Relaxed surfaces of LiSc2F7 (I-4m2)

Miller indices refer to the conventional cell with roughly a = 4.0 Å, c = 17.4 Å. A slab's termination, or an adsorbate's site, needn't be the most stable one. Unless it was free, the lattice is the bulk crystal's, which may come from another functional.

A (001) slab (28 F, 4 Li and 8 Sc atoms), relaxed in r2SCAN with the first 22 atoms held:
40
Lattice="5.7005 0 0 0 5.7005 0 0 0 32.4659" pbc="T T F"
F 2.85 0 11.841
F 0 2.85 11.841
F 1.425 1.425 13.743
F 4.275 4.275 13.743
Sc 2.85 0 13.872
Sc 0 2.85 13.872
F 4.275 1.425 14.082
F 1.425 4.275 14.082
F 2.85 0 15.831
F 0 2.85 15.831
Li 4.275 1.425 16.233
Li 1.425 4.275 16.233
F 0 0 16.635
F 2.85 2.85 16.635
F 4.275 1.425 18.384
F 1.425 4.275 18.384
Sc 0 0 18.594
Sc 2.85 2.85 18.594
F 1.425 1.425 18.723
F 4.275 4.275 18.723
F 0 0 20.624
F 2.85 2.85 20.624
Li 1.425 1.425 7.658
F 2.666 0.184 7.868
F 0.184 2.666 7.868
F 4.275 4.275 9.697
F 1.425 1.425 9.772
Sc 5.682 2.869 9.816
Sc 2.869 5.682 9.816
F 4.275 1.425 9.878
F 1.425 4.275 9.878
Sc 0.019 0.019 22.65
F 4.275 1.425 22.588
Sc 2.831 2.831 22.65
F 1.425 4.275 22.588
F 4.275 4.275 22.694
F 1.425 1.425 22.768
F 3.034 3.034 24.598
F 5.517 5.517 24.598
Li 4.275 4.275 24.808

A (001) slab (14 F, 2 Li and 4 Sc atoms), relaxed in r2SCAN with the first 8 atoms held:
20
Lattice="4.0308 0 0 0 4.0308 0 0 0 30.7167" pbc="T T F"
F 2.015 2.015 12.244
F 0 2.015 14.146
Sc 2.015 2.015 14.274
F 2.015 0 14.484
F 2.015 2.015 16.233
Li 2.015 0 16.635
F 0 0 17.038
F 2.015 0 18.787
F 0 0 7.693
Li 0 2.015 7.678
F 2.015 2.015 8.195
F 0 2.015 10.118
Sc 2.015 2.015 10.119
F 2.015 0 10.374
Sc 0 0 18.923
F 0 2.015 19.215
F 0 0 21.072
Sc 0 0 23.001
F 2.015 0 23.368
F 0 2.015 23.391
